Relaxed structures from a DFT study of Mo(CH3C(O)CHC(CH2)O) adsorbed on Mo(111)

They can include metastable forms and reference structures, such as a clean host or a free molecule. Learned potentials proposed many of the starting structures, and made any amorphous part.

A slab (C5H6Mo85O2), relaxed in rev-vdW-DF2 with the first 42 atoms held:
98
Lattice="11.7814 0 0 -5.8907 10.203 0 0 0 27.5" pbc="T T F"
Mo 9.257 0.486 6
Mo 1.683 1.943 6
Mo 5.891 3.401 6
Mo -1.683 4.859 6
Mo 2.525 6.316 6
Mo 6.732 7.774 6
Mo -0.841 9.231 6
Mo 6.732 0.972 6.909
Mo -0.841 2.429 6.909
Mo 3.366 3.887 6.909
Mo 7.574 5.344 6.909
Mo 0 6.802 6.909
Mo 4.208 8.26 6.909
Mo -3.366 9.717 6.909
Mo 0 0 7.818
Mo 4.208 1.458 7.818
Mo 8.415 2.915 7.818
Mo 0.842 4.373 7.818
Mo 5.049 5.83 7.818
Mo -2.525 7.288 7.818
Mo 1.683 8.745 7.818
Mo 9.257 0.486 8.727
Mo 1.683 1.943 8.727
Mo 5.891 3.401 8.727
Mo -1.683 4.859 8.727
Mo 2.525 6.316 8.727
Mo 6.732 7.774 8.727
Mo -0.841 9.231 8.727
Mo 6.732 0.972 9.636
Mo -0.841 2.429 9.636
Mo 3.366 3.887 9.636
Mo 7.574 5.344 9.636
Mo 0 6.802 9.636
Mo 4.208 8.26 9.636
Mo -3.366 9.717 9.636
Mo 0 0 10.545
Mo 4.208 1.458 10.545
Mo 8.415 2.915 10.545
Mo 0.842 4.373 10.545
Mo 5.049 5.83 10.545
Mo -2.525 7.288 10.545
Mo 1.683 8.745 10.545
Mo 2.522 6.314 11.44
Mo 9.263 0.487 11.478
Mo 1.68 1.946 11.467
Mo 5.885 3.401 11.474
Mo -1.681 4.856 11.47
Mo 6.729 7.776 11.469
Mo -0.841 9.229 11.462
Mo 6.734 0.969 12.39
Mo -0.846 2.42 12.4
Mo 3.373 3.885 12.389
Mo 7.58 5.336 12.395
Mo 0.002 6.8 12.378
Mo 4.197 8.25 12.369
Mo -3.373 9.714 12.383
Mo 4.198 1.448 13.29
Mo 8.405 2.927 13.3
Mo 0.845 4.379 13.32
Mo 5.038 5.85 13.29
Mo -2.521 7.292 13.295
Mo 1.699 8.736 13.293
Mo 5.869 10.168 13.318
Mo 9.248 0.476 14.24
Mo 1.654 1.943 14.248
Mo 2.537 6.307 14.179
Mo 6.708 7.734 14.2
Mo -0.816 9.235 14.249
Mo 5.872 3.428 14.261
Mo -1.679 4.848 14.254
Mo 6.722 0.982 15.008
Mo -0.859 2.399 15.027
Mo 3.353 3.821 15.046
Mo 7.592 5.34 15.041
Mo -0.04 6.808 15.047
Mo -3.387 9.712 15.005
Mo 4.211 8.288 15.187
Mo 8.394 2.899 15.745
Mo 0.066 0.025 15.798
Mo 4.184 1.431 15.757
Mo 0.875 4.416 15.835
Mo -2.5 7.311 15.76
Mo 5.103 5.742 15.924
Mo 1.588 8.702 15.929
Mo 2.504 6.317 16.646
H 7.284 7.439 17.485
C 4.704 8.541 17.45
C 6.497 6.68 17.596
C 3.325 8.984 17.639
C 5.155 7.174 17.678
H 5.446 9.296 17.813
H 9.708 0.873 17.904
O 4.255 6.156 17.863
O 2.301 8.106 17.862
H 7.982 0.489 18.146
C 9.007 0.122 18.3
H 6.73 5.854 18.273
H 9.178 0.009 19.387

A slab (C5H6Mo85O2), relaxed in rev-vdW-DF2 with the first 42 atoms held:
98
Lattice="11.7814 0 0 -5.8907 10.203 0 0 0 27.5" pbc="T T F"
Mo 9.257 0.486 6
Mo 1.683 1.943 6
Mo 5.891 3.401 6
Mo -1.683 4.859 6
Mo 2.525 6.316 6
Mo 6.732 7.774 6
Mo -0.841 9.231 6
Mo 6.732 0.972 6.909
Mo -0.841 2.429 6.909
Mo 3.366 3.887 6.909
Mo 7.574 5.344 6.909
Mo 0 6.802 6.909
Mo 4.208 8.26 6.909
Mo -3.366 9.717 6.909
Mo 0 0 7.818
Mo 4.208 1.458 7.818
Mo 8.415 2.915 7.818
Mo 0.842 4.373 7.818
Mo 5.049 5.83 7.818
Mo -2.525 7.288 7.818
Mo 1.683 8.745 7.818
Mo 9.257 0.486 8.727
Mo 1.683 1.943 8.727
Mo 5.891 3.401 8.727
Mo -1.683 4.859 8.727
Mo 2.525 6.316 8.727
Mo 6.732 7.774 8.727
Mo -0.841 9.231 8.727
Mo 6.732 0.972 9.636
Mo -0.841 2.429 9.636
Mo 3.366 3.887 9.636
Mo 7.574 5.344 9.636
Mo 0 6.802 9.636
Mo 4.208 8.26 9.636
Mo -3.366 9.717 9.636
Mo 0 0 10.545
Mo 4.208 1.458 10.545
Mo 8.415 2.915 10.545
Mo 0.842 4.373 10.545
Mo 5.049 5.83 10.545
Mo -2.525 7.288 10.545
Mo 1.683 8.745 10.545
Mo 2.519 6.319 11.44
Mo 9.261 0.48 11.475
Mo 1.68 1.946 11.472
Mo 5.889 3.396 11.463
Mo -1.683 4.861 11.468
Mo 6.736 7.776 11.469
Mo -0.838 9.237 11.468
Mo 6.742 0.962 12.357
Mo -0.853 2.428 12.401
Mo 3.355 3.885 12.361
Mo 7.577 5.335 12.375
Mo -0.004 6.801 12.376
Mo 4.211 8.261 12.396
Mo -3.362 9.724 12.406
Mo 4.205 1.47 13.301
Mo 8.402 2.898 13.283
Mo 0.848 4.379 13.31
Mo 5.041 5.814 13.288
Mo -2.539 7.293 13.309
Mo 1.683 8.75 13.321
Mo 5.896 10.192 13.31
Mo 1.667 1.952 14.249
Mo 5.894 3.407 14.155
Mo -1.694 4.839 14.24
Mo 2.546 6.314 14.169
Mo -0.84 9.248 14.238
Mo 9.252 0.526 14.27
Mo 6.708 7.748 14.253
Mo -0.851 2.429 15.04
Mo 7.584 5.318 15.008
Mo -0.05 6.815 15.044
Mo -3.341 9.746 15.035
Mo 6.704 0.976 15.07
Mo 3.345 3.838 15.107
Mo 4.231 8.284 15.073
Mo 4.25 1.499 15.849
Mo 0.786 4.441 15.821
Mo -2.522 7.307 15.761
Mo 1.692 8.656 15.829
Mo -5.883 10.191 15.764
Mo 8.348 2.989 15.863
Mo 5.055 5.822 15.921
Mo 2.522 6.323 16.608
O 6.018 1.336 17.057
O 3.868 3.162 17.098
C 6.787 2.438 17.458
H 9.005 2.002 17.583
C 4.8 4.056 17.57
C 6.151 3.688 17.763
C 4.252 5.348 17.994
C 8.04 2.069 18.213
H 6.757 4.405 18.32
H 3.228 5.216 18.434
H 7.958 1.048 18.613
H 4.881 5.922 18.69
H 8.272 2.775 19.022

A slab (C5H6Mo85O2), relaxed in rev-vdW-DF2 with the first 42 atoms held:
98
Lattice="11.7814 0 0 -5.8907 10.203 0 0 0 27.5" pbc="T T F"
Mo 9.257 0.486 6
Mo 1.683 1.943 6
Mo 5.891 3.401 6
Mo -1.683 4.859 6
Mo 2.525 6.316 6
Mo 6.732 7.774 6
Mo -0.841 9.231 6
Mo 6.732 0.972 6.909
Mo -0.841 2.429 6.909
Mo 3.366 3.887 6.909
Mo 7.574 5.344 6.909
Mo 0 6.802 6.909
Mo 4.208 8.26 6.909
Mo -3.366 9.717 6.909
Mo 0 0 7.818
Mo 4.208 1.458 7.818
Mo 8.415 2.915 7.818
Mo 0.842 4.373 7.818
Mo 5.049 5.83 7.818
Mo -2.525 7.288 7.818
Mo 1.683 8.745 7.818
Mo 9.257 0.486 8.727
Mo 1.683 1.943 8.727
Mo 5.891 3.401 8.727
Mo -1.683 4.859 8.727
Mo 2.525 6.316 8.727
Mo 6.732 7.774 8.727
Mo -0.841 9.231 8.727
Mo 6.732 0.972 9.636
Mo -0.841 2.429 9.636
Mo 3.366 3.887 9.636
Mo 7.574 5.344 9.636
Mo 0 6.802 9.636
Mo 4.208 8.26 9.636
Mo -3.366 9.717 9.636
Mo 0 0 10.545
Mo 4.208 1.458 10.545
Mo 8.415 2.915 10.545
Mo 0.842 4.373 10.545
Mo 5.049 5.83 10.545
Mo -2.525 7.288 10.545
Mo 1.683 8.745 10.545
Mo -1.688 4.862 11.44
Mo 9.253 0.489 11.471
Mo 1.682 1.938 11.461
Mo 5.892 3.405 11.467
Mo 2.528 6.319 11.469
Mo 6.737 7.779 11.467
Mo -0.838 9.227 11.475
Mo 6.72 0.972 12.403
Mo -0.853 2.426 12.36
Mo 3.372 3.877 12.376
Mo 7.572 5.344 12.375
Mo 0.004 6.804 12.396
Mo 4.211 8.265 12.406
Mo -3.355 9.709 12.36
Mo -0.004 0.009 13.297
Mo 4.197 1.445 13.289
Mo 8.426 2.923 13.309
Mo 0.835 4.356 13.285
Mo 5.037 5.838 13.308
Mo -2.523 7.293 13.326
Mo 1.685 8.735 13.31
Mo 1.673 1.944 14.15
Mo 9.238 0.494 14.249
Mo 5.892 3.392 14.248
Mo -1.657 4.857 14.172
Mo 6.736 7.79 14.234
Mo 2.503 6.288 14.254
Mo -0.85 9.27 14.276
Mo 6.713 0.977 15.037
Mo 3.385 3.859 15.007
Mo 7.532 5.362 15.048
Mo 4.231 8.288 15.033
Mo -0.862 2.377 15.106
Mo 0.026 6.825 15.073
Mo -3.398 9.73 15.078
Mo 0.031 0.033 15.848
Mo 4.119 1.524 15.829
Mo 8.365 2.981 15.818
Mo 5.054 5.849 15.762
Mo -2.513 7.195 15.836
Mo 1.684 8.736 15.764
Mo 0.859 4.363 15.911
Mo -1.674 4.86 16.612
O -0.324 1.7 17.094
O -4.112 10.03 17.053
C 2.598 0.907 17.462
C 0.628 2.576 17.556
C 1.975 2.184 17.736
C 0.095 3.875 17.984
H -1.688 9.789 18.098
H 2.588 2.887 18.304
H -0.924 3.752 18.437
C 3.637 0.452 18.479
H 4.355 1.259 18.711
H 0.738 4.449 18.667
H 3.152 0.159 19.428

A slab (C5H6Mo85O2), relaxed in rev-vdW-DF2 with the first 42 atoms held:
98
Lattice="11.7814 0 0 -5.8907 10.203 0 0 0 27.5" pbc="T T F"
Mo 9.257 0.486 6
Mo 1.683 1.943 6
Mo 5.891 3.401 6
Mo -1.683 4.859 6
Mo 2.525 6.316 6
Mo 6.732 7.774 6
Mo -0.841 9.231 6
Mo 6.732 0.972 6.909
Mo -0.841 2.429 6.909
Mo 3.366 3.887 6.909
Mo 7.574 5.344 6.909
Mo 0 6.802 6.909
Mo 4.208 8.26 6.909
Mo -3.366 9.717 6.909
Mo 0 0 7.818
Mo 4.208 1.458 7.818
Mo 8.415 2.915 7.818
Mo 0.842 4.373 7.818
Mo 5.049 5.83 7.818
Mo -2.525 7.288 7.818
Mo 1.683 8.745 7.818
Mo 9.257 0.486 8.727
Mo 1.683 1.943 8.727
Mo 5.891 3.401 8.727
Mo -1.683 4.859 8.727
Mo 2.525 6.316 8.727
Mo 6.732 7.774 8.727
Mo -0.841 9.231 8.727
Mo 6.732 0.972 9.636
Mo -0.841 2.429 9.636
Mo 3.366 3.887 9.636
Mo 7.574 5.344 9.636
Mo 0 6.802 9.636
Mo 4.208 8.26 9.636
Mo -3.366 9.717 9.636
Mo 0 0 10.545
Mo 4.208 1.458 10.545
Mo 8.415 2.915 10.545
Mo 0.842 4.373 10.545
Mo 5.049 5.83 10.545
Mo -2.525 7.288 10.545
Mo 1.683 8.745 10.545
Mo 2.526 6.309 11.436
Mo 9.266 0.49 11.472
Mo 1.683 1.941 11.472
Mo 5.889 3.404 11.473
Mo -1.68 4.855 11.471
Mo 6.722 7.771 11.473
Mo -0.848 9.236 11.456
Mo 6.733 0.985 12.392
Mo -0.843 2.419 12.391
Mo 3.375 3.874 12.39
Mo 7.576 5.346 12.401
Mo -0.005 6.795 12.376
Mo 4.207 8.263 12.394
Mo -3.382 9.701 12.371
Mo 4.193 1.445 13.308
Mo 8.405 2.909 13.301
Mo 0.856 4.377 13.312
Mo 5.028 5.829 13.329
Mo -2.532 7.295 13.282
Mo 1.683 8.75 13.264
Mo -5.868 10.182 13.323
Mo -0.843 9.227 14.122
Mo 1.686 1.936 14.232
Mo 5.892 3.395 14.25
Mo -1.71 4.847 14.247
Mo 2.519 6.328 14.173
Mo 9.248 0.477 14.26
Mo 6.748 7.756 14.267
Mo -0.846 2.415 15.014
Mo 7.591 5.346 15.04
Mo -0.04 6.814 15.041
Mo 6.709 0.997 15.058
Mo 3.389 3.824 15.077
Mo 4.218 8.283 15.076
Mo -3.348 9.699 15.107
Mo 11.717 0.009 15.788
Mo 4.242 1.434 15.823
Mo 8.436 2.961 15.756
Mo 0.864 4.394 15.808
Mo 4.974 5.811 15.831
Mo -2.443 7.293 15.835
Mo 1.642 8.748 15.879
Mo 2.474 6.328 16.609
O 3.145 0.125 17.079
O 0.343 10.064 17.119
C -2.614 9.009 17.481
C 0.006 8.835 17.561
C -1.345 8.352 17.692
C 1.178 8.05 17.995
H -4.714 8.917 18.008
H 0.914 7.068 18.43
H -1.411 7.491 18.369
C -3.741 8.589 18.408
H -3.792 7.495 18.528
H 1.866 8.626 18.63
H -3.597 9.042 19.406

A slab (C5H6Mo85O2), relaxed in rev-vdW-DF2 with the first 42 atoms held:
98
Lattice="11.7814 0 0 -5.8907 10.203 0 0 0 27.5" pbc="T T F"
Mo 9.257 0.486 6
Mo 1.683 1.943 6
Mo 5.891 3.401 6
Mo -1.683 4.859 6
Mo 2.525 6.316 6
Mo 6.732 7.774 6
Mo -0.841 9.231 6
Mo 6.732 0.972 6.909
Mo -0.841 2.429 6.909
Mo 3.366 3.887 6.909
Mo 7.574 5.344 6.909
Mo 0 6.802 6.909
Mo 4.208 8.26 6.909
Mo -3.366 9.717 6.909
Mo 0 0 7.818
Mo 4.208 1.458 7.818
Mo 8.415 2.915 7.818
Mo 0.842 4.373 7.818
Mo 5.049 5.83 7.818
Mo -2.525 7.288 7.818
Mo 1.683 8.745 7.818
Mo 9.257 0.486 8.727
Mo 1.683 1.943 8.727
Mo 5.891 3.401 8.727
Mo -1.683 4.859 8.727
Mo 2.525 6.316 8.727
Mo 6.732 7.774 8.727
Mo -0.841 9.231 8.727
Mo 6.732 0.972 9.636
Mo -0.841 2.429 9.636
Mo 3.366 3.887 9.636
Mo 7.574 5.344 9.636
Mo 0 6.802 9.636
Mo 4.208 8.26 9.636
Mo -3.366 9.717 9.636
Mo 0 0 10.545
Mo 4.208 1.458 10.545
Mo 8.415 2.915 10.545
Mo 0.842 4.373 10.545
Mo 5.049 5.83 10.545
Mo -2.525 7.288 10.545
Mo 1.683 8.745 10.545
Mo 1.682 1.946 11.439
Mo 9.249 0.488 11.469
Mo 5.891 3.397 11.467
Mo -1.676 4.854 11.466
Mo 2.523 6.313 11.465
Mo 6.728 7.768 11.468
Mo -0.84 9.24 11.468
Mo 6.735 0.969 12.395
Mo -0.853 2.419 12.397
Mo 3.367 3.879 12.391
Mo 7.579 5.346 12.395
Mo -0.005 6.803 12.393
Mo 4.204 8.252 12.389
Mo -3.37 9.705 12.387
Mo 4.189 1.451 13.316
Mo 8.417 2.927 13.294
Mo 0.845 4.367 13.316
Mo 5.045 5.807 13.299
Mo -2.534 7.297 13.252
Mo 1.689 8.738 13.297
Mo 5.878 10.185 13.263
Mo 1.657 1.927 14.173
Mo 6.723 7.784 14.241
Mo -0.84 9.216 14.234
Mo 9.269 0.484 14.277
Mo 5.89 3.373 14.265
Mo -1.688 4.902 14.265
Mo 2.521 6.321 14.263
Mo 6.737 0.96 15.021
Mo -0.879 2.455 15.043
Mo 7.588 5.369 15.026
Mo -0.032 6.823 15.027
Mo 4.208 8.236 15.026
Mo 3.38 3.882 15.068
Mo -3.396 9.67 15.088
Mo 1.681 8.75 15.739
Mo 4.215 1.484 15.835
Mo 8.408 2.949 15.755
Mo 0.844 4.33 15.833
Mo 5.046 5.793 15.759
Mo -2.481 7.31 15.859
Mo 5.8 10.119 15.901
Mo 1.641 1.936 16.61
O 3.013 0.327 17.339
C -3.229 9.252 17.647
O 0.227 0.93 17.859
C -2.224 8.263 17.891
C -4.621 8.959 17.918
H -1.203 8.64 17.981
H 6.965 7.904 18.128
C 6.097 9.822 18.196
H -2.49 7.468 18.599
H 3.994 9.874 18.642
H 4.784 8.308 18.999
C 4.911 9.398 19.016
H 5.061 9.721 20.061
